Relaxed surfaces of ClSCs3 (Pnma)

Miller indices refer to the conventional cell with roughly a = 9.0 Å, b = 12.1 Å, c = 8.2 Å. A slab's termination, or an adsorbate's site, needn't be the most stable one. Unless it was free, the lattice is the bulk crystal's, which may come from another functional.

A (010) slab (4 Cl, 12 Cs and 4 S atoms), relaxed in r2SCAN with the first 8 atoms held:
20
Lattice="8.5963 0 0 0 9.1239 0 0 0 26.5863" pbc="T T F"
S 4.298 0 11.248
S 0 4.562 11.248
Cs 1.681 1.804 12.281
Cs 2.617 6.366 12.281
Cs 5.66 0.778 14.305
Cl 4.006 3.838 14.305
Cs 7.235 5.34 14.305
Cl 0.293 8.4 14.305
Cs 1.23 3.814 8.355
Cs 3.068 8.376 8.355
Cl 0.067 0.691 8.667
Cl 4.231 5.253 8.667
Cs 6.035 2.68 10.113
Cs 6.859 7.241 10.113
Cs 1.771 1.742 16.399
Cs 2.527 6.304 16.399
S 8.382 4.346 17.274
S 4.512 8.908 17.274
Cs 5.554 2.869 18.145
Cs 7.34 7.431 18.145

A (100) slab (8 Cl, 24 Cs and 8 S atoms), relaxed in r2SCAN:
40
Lattice="8.5963 0 0 0 12.2305 0 0 0 33.674" pbc="T T F"
Cs 7.314 6.358 8.942
Cs 7.314 11.987 8.942
Cs 2.92 9.173 9.054
Cl 8.272 3.058 9.848
S 4.318 6.389 10.086
S 4.318 11.957 10.086
Cs 4.909 3.058 10.313
Cl 8.339 9.173 10.614
Cs 1.725 0.985 11.821
Cs 1.725 5.131 11.821
Cs 5.892 7.155 12.945
Cs 5.892 11.191 12.945
Cl 4.006 3.058 13.735
Cs 1.496 9.173 13.663
S 0.078 6.198 14.54
S 0.078 12.148 14.54
Cs 7.335 3.058 15.06
Cl 4.584 9.173 15.484
Cs 2.701 1.002 16.328
Cs 2.701 5.113 16.328
Cs 6.999 7.118 17.346
Cs 6.999 11.228 17.346
Cl 0.286 3.058 18.19
Cs 3.037 9.173 18.614
S 4.376 0.083 19.134
S 4.376 6.033 19.134
Cl 8.304 9.173 19.939
Cs 5.794 3.058 20.011
Cs 1.594 1.04 20.729
Cs 1.594 5.076 20.729
Cs 6.024 7.1 21.853
Cs 6.024 11.246 21.853
Cl 4.041 3.058 23.06
Cs 0.61 9.173 23.361
S 0.02 0.273 23.588
S 0.02 5.842 23.588
Cl 3.974 9.173 23.826
Cs 7.219 3.058 24.62
Cs 3.015 0.243 24.732
Cs 3.015 5.872 24.732

A (010) slab (4 Cl, 12 Cs and 4 S atoms), relaxed in r2SCAN with the first 8 atoms held:
20
Lattice="8.5963 0 0 0 9.1239 0 0 0 28.6105" pbc="T T F"
Cs 1.681 1.804 12.281
Cs 2.617 6.366 12.281
Cs 5.66 0.778 14.305
Cl 4.006 3.838 14.305
Cs 7.235 5.34 14.305
Cl 0.293 8.4 14.305
Cs 1.681 1.804 16.329
Cs 2.617 6.366 16.329
Cs 1.094 4.318 8.168
Cl 4.188 5.12 8.532
Cs 6.476 7.191 9.863
Cs 5.442 3.064 10.831
S 8.492 4.508 11.128
S 4.353 9.083 11.449
S 8.541 4.521 17.161
S 4.403 9.07 17.483
Cs 7.453 7.626 17.779
Cs 6.418 2.629 18.747
Cl 0.11 0.558 20.078
Cs 3.204 8.88 20.443

A (101) slab (8 Cl, 24 Cs and 8 S atoms), relaxed in r2SCAN with the first 17 atoms held:
40
Lattice="12.2305 0 0 0 12.5356 0 0 0 27.9989" pbc="T T F"
Cs 9.173 1.074 11.57
S 0 2.575 12.028
S 6.115 2.575 12.028
S 0 8.842 12.028
S 6.115 8.842 12.028
Cs 3.058 4.075 12.485
Cs 1.033 11.95 12.695
Cs 5.082 11.95 12.695
Cs 9.173 9.21 13.552
Cl 9.173 5.848 14.447
Cl 9.173 12.517 14.873
Cs 1.033 7.988 15.142
Cs 5.082 7.988 15.142
Cs 7.149 3.056 15.17
Cs 11.197 3.056 15.17
Cl 3.058 11.063 15.439
Cl 3.058 5.196 15.865
Cl 9.173 12.087 8.583
Cl 9.173 7.043 8.857
Cs 6.967 9.579 8.905
Cs 11.379 9.579 8.905
Cs 0.89 2.132 8.957
Cs 5.225 2.132 8.957
Cl 3.058 4.875 9.202
Cl 3.058 11.953 9.693
Cs 3.058 8.372 10.507
Cs 7.175 5.735 11.352
Cs 11.171 5.735 11.352
Cs 3.058 1.86 17.081
Cs 6.615 11.639 17.132
Cs 11.731 11.639 17.132
Cs 9.173 7.16 17.907
S 0.011 8.48 18.219
S 6.104 8.48 18.219
S 6.239 2.269 18.296
S 12.106 2.269 18.296
Cs 0.996 5.345 18.857
Cs 5.12 5.345 18.857
Cs 3.058 9.81 18.904
Cs 9.173 1.983 19.837

A (121) slab (12 Cl, 36 Cs and 12 S atoms), relaxed in r2SCAN with the first 20 atoms held:
60
Lattice="12.5356 0 0 -0.7458 17.4977 0 0 0 28.8607" pbc="T T F"
Cs 7.715 12.596 12.563
Cs 2.839 0.513 12.992
Cs 3.802 9.281 12.973
Cs 0.16 6.067 13.225
Cs 9.221 3.084 13.309
Cl 0.047 2.444 13.935
Cl 5.913 2.14 14.232
Cs -0.16 13.861 14.158
S 3.32 6.312 14.43
S 9.588 6.312 14.43
S 2.947 15.06 14.43
S 9.215 15.06 14.43
Cl 0.727 10.483 14.628
Cs 6.055 16.26 14.703
Cl 6.594 10.179 14.926
Cs 6.48 6.556 15.636
Cs 9.955 9.539 15.551
Cs 2.839 3.342 15.887
Cs 3.802 12.111 15.868
Cs 11.461 0.027 16.297
Cs 1.038 17.329 8.268
Cs 9.171 5.154 8.55
Cs 6.336 10.234 8.744
Cs 2.855 7.529 8.932
Cs 9.721 13.777 8.957
Cl 6.217 6.773 9.509
Cs 6.591 0.853 9.737
Cl 12.094 6.733 9.89
S 3.344 1.953 9.965
S 9.599 2.344 10.048
S 3.255 10.592 9.973
S 9.285 10.909 10.209
Cl 6.784 15.082 10.296
Cs 0.264 3.312 10.475
Cl -0.012 15.111 10.515
Cs -0.024 10.299 10.921
Cs 3.34 13.854 11.105
Cs 8.842 7.875 11.524
Cs 9.693 16.862 11.633
Cs 4.855 4.436 11.848
Cs 1.786 8.187 17.013
Cs 8.738 13.259 17.228
Cs 10.334 4.748 17.336
Cs 2.555 16.267 17.755
Cs 6.665 2.324 17.94
Cl 5.907 15.01 18.346
Cs 6.377 9.311 18.386
Cl 11.647 15.039 18.564
S 9.892 1.715 18.652
S 9.577 10.279 18.812
S 3.386 2.032 18.888
S 3.297 10.67 18.896
Cl 7.083 5.89 18.971
Cs 0.049 11.77 19.124
Cl 0.424 5.85 19.351
Cs 3.785 5.094 19.929
Cs 8.71 16.344 19.904
Cs 0.305 2.389 20.117
Cs 10.005 7.469 20.311
Cs 4.857 12.792 20.593
